Relaxed structures from a DFT study of interstitial C at the asymmetric 52.2° grain boundary (3 -4 0)/(2 -11 10) (Σ75) in bcc Mo

They can include metastable forms and reference structures, such as a clean host or a free molecule. Learned potentials proposed many of the starting structures, and made any amorphous part.

The boundary with its guest (C2Mo294), relaxed in r2SCAN:
296
Lattice="9.4523 0 -0.0016 -3.1508 15.7539 0.0086 2.8873 -0.9419 31.4179" pbc="T T T"
Mo 1.572 7.876 0.002
Mo 0.025 5.671 0.314
Mo 3.176 5.684 0.3
Mo 6.326 5.671 0.31
Mo 1.607 3.475 0.595
Mo 4.759 3.486 0.598
Mo 7.91 3.464 0.633
Mo 0.019 1.255 0.92
Mo 3.17 1.255 0.897
Mo 6.316 1.255 0.921
Mo -1.592 14.796 1.26
Mo 1.554 14.797 1.276
Mo 4.707 14.815 1.287
Mo -0.038 12.614 1.594
Mo 3.107 12.605 1.607
Mo 6.262 12.616 1.595
Mo -1.615 10.4 1.889
Mo 1.54 10.397 1.916
Mo 4.69 10.405 1.91
Mo 0.004 8.176 2.21
Mo 3.155 8.185 2.222
Mo 6.294 8.178 2.212
Mo 1.609 5.988 2.529
Mo 4.762 6.004 2.529
Mo 7.914 5.97 2.546
Mo 0.067 3.796 2.817
Mo 3.205 3.822 2.786
Mo 6.342 3.796 2.82
Mo 1.629 1.56 3.028
Mo 4.727 1.571 3.025
Mo 7.907 1.547 3.152
Mo -0.029 15.105 3.521
Mo 3.076 15.097 3.514
Mo 6.28 15.107 3.492
Mo -1.644 12.928 3.794
Mo 1.497 12.97 3.847
Mo 4.654 12.966 3.816
Mo -0.071 10.748 4.066
Mo 3.078 10.718 4.101
Mo 6.223 10.745 4.072
Mo 1.609 8.457 4.413
Mo 4.713 8.498 4.438
Mo 7.852 8.475 4.358
Mo 0.073 6.245 4.822
Mo 3.232 6.312 4.786
Mo 6.395 6.269 4.794
Mo 7.994 4.043 5.049
Mo 1.729 4.165 5.035
Mo 4.836 4.184 5.027
Mo 6.005 1.812 5.247
C 7.949 1.806 5.213
Mo 0.466 1.9 5.227
Mo 3.28 1.912 5.168
Mo -1.65 15.352 5.731
Mo 4.531 15.393 5.821
Mo 2.928 13.243 6.116
Mo 6.117 13.319 6.092
Mo 1.361 15.363 6.107
Mo 1.412 11.017 6.217
Mo 4.571 11.114 6.219
Mo 7.68 11.075 6.225
Mo -0.212 13.232 6.167
Mo -0.079 8.793 6.343
Mo 6.277 8.77 6.483
Mo 3.194 8.762 6.665
Mo 3.464 4.359 7.247
Mo 4.957 6.611 7.151
Mo 8.13 6.616 7.199
Mo 2.061 1.894 7.327
Mo 8.18 1.953 7.261
Mo 0.304 4.193 7.299
Mo 6.649 4.481 7.34
Mo 1.802 6.426 7.263
Mo 5.118 2.315 7.479
Mo 1.129 8.857 8.415
Mo 7.893 9.522 8.448
Mo 5.262 10.226 8.473
Mo 2.685 11.103 8.468
Mo 0.002 11.736 8.525
Mo 6.83 12.456 8.518
Mo 4.248 13.285 8.493
Mo 1.543 13.969 8.605
Mo -1.099 14.737 8.623
Mo 8.87 -0.261 8.722
Mo 6.232 0.365 8.982
Mo 3.535 1.055 9.263
Mo 0.76 1.99 9.438
Mo 7.6 2.798 9.507
Mo 4.97 3.494 9.642
Mo 2.325 4.18 9.586
Mo 9.171 4.991 9.679
Mo 6.549 5.694 9.742
Mo 3.966 6.373 9.728
Mo 1.419 7.029 10.14
Mo 8.287 7.792 10.225
Mo 5.662 8.49 10.257
Mo 3.106 9.28 10.43
Mo 0.476 10.076 10.609
Mo 7.3 10.783 10.657
Mo 4.685 11.524 10.695
Mo 2.058 12.279 10.772
Mo -0.599 13.003 10.825
Mo 6.233 13.741 10.882
Mo 3.605 14.46 10.987
Mo 0.946 15.148 11.14
Mo 1.435 0.142 11.261
Mo 8.236 0.876 11.373
Mo 5.607 1.604 11.506
Mo 2.965 2.342 11.634
Mo 9.782 3.108 11.745
Mo 7.153 3.844 11.834
Mo 4.515 4.591 11.921
Mo 1.914 5.297 12.029
Mo 8.736 6.03 12.159
Mo 6.129 6.765 12.23
Mo 3.536 7.51 12.352
Mo 0.921 8.248 12.505
Mo 7.749 8.987 12.595
Mo 5.157 9.723 12.689
Mo 2.56 10.473 12.794
Mo -0.081 11.224 12.898
Mo 6.739 11.96 12.978
Mo 4.12 12.685 13.064
Mo 1.484 13.412 13.164
Mo -1.163 14.149 13.265
Mo 5.653 14.874 13.364
Mo 6.168 -0.155 13.479
Mo 3.531 0.577 13.595
Mo 10.338 1.307 13.703
Mo 7.704 2.041 13.814
Mo 5.077 2.777 13.92
Mo 2.453 3.514 14.027
Mo 9.276 4.252 14.132
Mo 6.648 4.987 14.24
Mo 4.039 5.725 14.338
Mo 1.427 6.459 14.456
Mo 8.256 7.197 14.563
Mo 5.643 7.938 14.666
Mo 3.038 8.68 14.775
Mo 0.418 9.422 14.883
Mo 7.243 10.161 14.988
Mo 4.628 10.899 15.088
Mo 2.007 11.635 15.192
Mo -0.626 12.37 15.292
Mo 6.195 13.102 15.395
Mo 3.563 13.834 15.494
Mo 0.928 14.562 15.602
Mo 10.893 -0.463 15.708
Mo 8.256 0.266 15.817
Mo 5.62 0.994 15.925
Mo 2.988 1.726 16.024
Mo 9.809 2.458 16.127
Mo 7.177 3.192 16.227
Mo 4.555 3.929 16.331
Mo 1.94 4.667 16.431
Mo 8.765 5.406 16.536
Mo 6.145 6.148 16.644
Mo 3.541 6.889 16.753
Mo 0.927 7.631 16.856
Mo 7.756 8.369 16.963
Mo 5.144 9.103 17.08
Mo 2.536 9.841 17.179
Mo -0.093 10.576 17.287
Mo 6.731 11.314 17.392
Mo 4.106 12.05 17.499
Mo 1.48 12.787 17.605
Mo -1.155 13.521 17.716
Mo 5.652 14.251 17.824
Mo 3.015 14.983 17.94
Mo 3.53 -0.046 18.055
Mo 10.346 0.679 18.154
Mo 7.7 1.415 18.255
Mo 5.063 2.142 18.355
Mo 2.445 2.868 18.441
Mo 9.265 3.604 18.521
Mo 6.623 4.355 18.625
Mo 4.026 5.105 18.73
Mo 1.434 5.84 18.824
Mo 8.262 6.58 18.914
Mo 5.647 7.318 19.067
Mo 3.054 8.063 19.189
Mo 0.447 8.798 19.26
Mo 7.269 9.531 19.39
Mo 4.669 10.237 19.498
Mo 2.03 10.984 19.585
Mo -0.599 11.72 19.674
Mo 6.218 12.486 19.785
Mo 3.577 13.224 19.913
Mo 0.947 13.951 20.046
Mo 7.748 14.686 20.158
Mo 8.238 -0.32 20.279
Mo 5.579 0.368 20.432
Mo 2.951 1.087 20.537
Mo 9.782 1.825 20.594
Mo 7.125 2.549 20.647
Mo 4.498 3.304 20.724
Mo 1.884 4.045 20.762
Mo 8.707 4.752 20.81
Mo 6.078 5.548 20.988
Mo 3.522 6.338 21.162
Mo 0.897 7.036 21.194
Mo 7.765 7.799 21.279
Mo 5.217 8.455 21.691
Mo 2.635 9.134 21.677
Mo 0.013 9.837 21.74
Mo 6.859 10.648 21.833
Mo 4.213 11.334 21.777
Mo 1.583 12.03 21.912
Mo 8.423 12.838 21.981
Mo 5.649 13.772 22.156
Mo 2.952 14.463 22.437
Mo 3.465 -0.665 22.689
Mo 10.282 0.091 22.796
Mo 7.641 0.859 22.814
Mo 4.935 1.543 22.926
Mo 2.353 2.372 22.901
Mo 9.181 3.092 22.894
Mo 3.921 4.602 22.946
Mo 6.498 3.725 22.951
Mo 1.291 5.306 22.971
Mo 8.055 5.971 23.004
Mo 4.066 12.513 23.94
Mo 2.534 10.347 24.079
Mo 8.88 10.635 24.12
Mo 7.122 12.934 24.092
Mo 1.054 8.212 24.22
Mo 7.382 8.402 24.156
Mo 5.719 10.469 24.172
Mo 1.004 12.875 24.158
Mo 4.227 8.217 24.268
Mo 5.989 6.066 24.754
Mo 2.907 6.058 24.936
Mo 9.262 6.035 25.076
Mo 4.613 3.714 25.2
Mo 1.503 3.752 25.194
Mo 7.771 3.811 25.202
Mo 7.822 -0.535 25.311
Mo 3.066 1.508 25.327
Mo 6.255 1.585 25.303
Mo 9.396 1.596 25.252
Mo 4.652 -0.565 25.597
Mo 10.833 -0.524 25.688
Mo 8.718 12.928 26.192
C 1.24 13.006 26.212
Mo 3.178 13.016 26.171
Mo 5.904 12.916 26.251
Mo 4.347 10.644 26.392
Mo 7.455 10.663 26.384
Mo 1.19 10.785 26.369
Mo 5.952 8.516 26.632
Mo 2.788 8.559 26.625
Mo 9.111 8.583 26.597
Mo 4.471 6.33 26.981
Mo 7.574 6.371 27.006
Mo 1.331 6.353 27.061
Mo 2.961 4.083 27.347
Mo 6.106 4.11 27.318
Mo 9.254 4.08 27.353
Mo 4.529 1.862 27.603
Mo 7.686 1.858 27.572
Mo 10.828 1.9 27.625
Mo 2.903 -0.279 27.927
Mo 6.107 -0.269 27.905
Mo 9.212 -0.277 27.898
Mo 1.276 13.281 28.267
Mo 4.457 13.257 28.393
Mo 7.555 13.268 28.391
Mo 2.841 11.032 28.599
Mo 5.978 11.006 28.632
Mo 9.116 11.032 28.602
Mo 4.421 8.823 28.89
Mo 7.574 8.84 28.89
Mo 1.269 8.858 28.873
Mo 6.028 6.642 29.197
Mo 2.889 6.65 29.207
Mo 9.179 6.652 29.209
Mo 4.493 4.423 29.509
Mo 7.644 4.431 29.503
Mo 10.798 4.428 29.53
Mo 2.922 2.212 29.824
Mo 6.076 2.223 29.812
Mo 9.222 2.214 29.825
Mo 4.477 0.013 30.132
Mo 7.629 0.031 30.143
Mo 10.775 0.032 30.159
Mo 2.868 13.573 30.498
Mo 6.014 13.573 30.522
Mo 9.165 13.573 30.499
Mo 4.424 11.342 30.821
Mo 1.274 11.364 30.786
Mo 7.577 11.353 30.824
Mo 6.008 9.144 31.119
Mo 2.857 9.157 31.109
Mo 9.159 9.157 31.105
Mo 1.312 6.935 31.418
Mo 7.611 6.952 31.417
